Relaxed structures: I41/a CaMoO4(101) on C2/c GdNbO4(110)

1 cell of CaMoO4(101) on 1 of GdNbO4(110), with [010] along [001]; the film is strained by −0.4% and −3.6% in the plane and +1.8% along its normal. The learned potential PET-MAD placed the film on the substrate, for up to three pairs of terminations. DFT then relaxed up to 6 Å on each side of the interface, with the rest of the substrate held and the rest of the film rigid, and the same atoms of each slab alone.

The interface (8 Ca, 8 Gd, 8 Mo, 8 Nb and 64 O atoms), relaxed in r2SCAN+rVV10:
96
Lattice="5.095 0 0 -2.3486 6.1138 0 0 0 51.2" pbc="T T F"
O 1.645 6.082 6.721
Gd 0.195 4.344 7.187
O 1.021 2.259 7.298
O 3.651 2.837 7.632
Nb -0.137 0.909 7.968
O -1.138 5.699 8.297
O 1.31 4.39 8.973
Nb 2.514 2.932 9.143
O 3.851 1.056 9.558
O 1.349 1.692 10.014
O -1.396 3.663 10.368
Gd -0.094 5.662 10.415
Gd -0.264 2.081 11.616
O 1.038 4.053 11.651
O -1.676 6.012 12.049
O 3.22 0.532 12.355
Nb 2.268 4.708 12.863
O 3.462 3.314 13.124
O 0.876 2.101 13.621
Nb 2.069 0.708 13.882
O 1.117 4.883 14.39
O -1.43 5.518 14.696
O 3.263 1.371 15.135
Gd -0.478 3.333 15.147
O 0.677 1.738 16.393
Gd 2.069 5.891 16.381
O 3.021 3.706 16.832
O 0.474 4.34 17.138
Nb 1.87 2.402 17.646
O 3.064 1.009 17.907
O -1.871 5.909 18.404
Nb -0.677 4.516 18.665
O 0.72 2.577 19.173
O 3.267 3.212 19.479
Gd 4.216 1.024 19.93
O 0.527 5.175 19.899
Gd 1.681 3.579 21.152
O -2.093 5.551 21.207
O 2.628 1.412 21.601
O 0.107 2.013 21.932
Nb 1.428 0.166 22.452
O 0.259 4.832 22.623
O 2.795 3.576 23.247
Nb 4.041 2.192 23.471
O 0.291 0.271 23.998
O 2.836 0.932 24.243
Gd 1.389 4.851 24.533
O 0.106 2.906 24.691
Ca 1.345 1.453 26.171
O 0.377 5.606 26.492
O 2.219 3.724 26.585
O -0.25 2.841 27.336
Mo 1.517 4.963 27.694
O 0.008 0.111 27.81
O 2.601 1.378 28.383
Mo 3.9 2.527 28.755
O 0.592 4.729 29.207
O 3.031 3.997 29.343
Ca 1.255 0.043 29.959
O -0.045 1.986 29.998
O 2.58 1.627 31.217
Ca 1.351 3.609 31.172
O 2.226 5.797 31.63
O -0.356 5.026 32
Mo 3.802 1.091 32.39
O -0.011 2.29 32.686
O 2.643 3.474 33.248
Mo -1.169 4.672 33.545
O 2.989 0.737 33.935
O -1.94 6.08 34.304
O 0.052 4.144 34.72
Ca 1.294 2.157 34.78
O 2.651 3.761 36.03
Ca 1.408 5.748 35.968
O -0.451 1.825 36.445
O 2.063 1.054 36.815
Mo -1.223 3.232 37.205
O 0.058 4.431 37.501
O 2.713 5.616 38.063
Mo 1.249 0.7 38.36
O 3.059 2.879 38.75
O 0.478 2.108 39.12
O 2.462 0.163 39.525
Ca 1.357 4.285 39.612
Ca 3.807 1.794 40.777
O 2.644 5.883 40.868
O -0.375 3.945 41.235
O 2.174 3.183 41.776
Mo -1.194 5.329 41.988
O 2.412 0.456 42.234
O -0.101 1.733 42.957
Mo 1.292 2.803 43.295
O -1.916 5.085 43.568
O 0.632 4.243 44.046
Ca 3.684 0.278 44.095
O 2.272 2.025 44.532

The strained slab of I41/a CaMoO4(101) alone (8 Ca, 8 Mo and 32 O atoms), relaxed in r2SCAN+rVV10:
48
Lattice="5.095 0 0 -2.3486 6.1138 0 0 0 32" pbc="T T F"
O 0.45 5.858 6.858
Ca 1.385 1.5 7.267
O 2.095 3.646 7.365
O -0.455 2.811 7.814
Mo 1.431 5.092 8.103
O 0.074 0.059 8.429
O 2.652 1.321 9.139
Mo 3.911 2.562 9.387
O 0.549 4.719 9.621
O 3.092 3.952 10.133
O 0.069 2.009 10.515
Ca -1.088 6.104 10.604
O 2.61 1.623 11.85
Ca 1.364 3.611 11.765
O 2.245 5.789 12.257
O -0.337 5.018 12.627
Mo 3.821 1.082 13.017
O 0.008 2.281 13.313
O 2.663 3.465 13.875
Mo -1.15 4.663 14.172
O 3.008 0.729 14.562
O -1.921 6.071 14.931
O 0.071 4.135 15.347
Ca 1.313 2.148 15.407
Ca 1.427 5.739 16.596
O 2.67 3.753 16.657
O -0.432 1.817 17.072
O 2.082 1.045 17.442
Mo -1.204 3.224 17.831
O 0.077 4.423 18.128
O 2.732 5.607 18.69
Mo 1.268 0.691 18.987
O 3.078 2.87 19.377
O 0.497 2.099 19.746
O 2.481 0.154 20.151
Ca 1.376 4.276 20.239
Ca 3.826 1.785 21.404
O 2.663 5.875 21.495
O -0.356 3.936 21.862
O 2.193 3.174 22.403
Mo -1.175 5.32 22.615
O 2.431 0.448 22.861
O -0.083 1.724 23.584
Mo 1.31 2.794 23.922
O -1.897 5.077 24.195
Ca 3.703 0.27 24.722
O 0.651 4.234 24.673
O 2.291 2.016 25.159
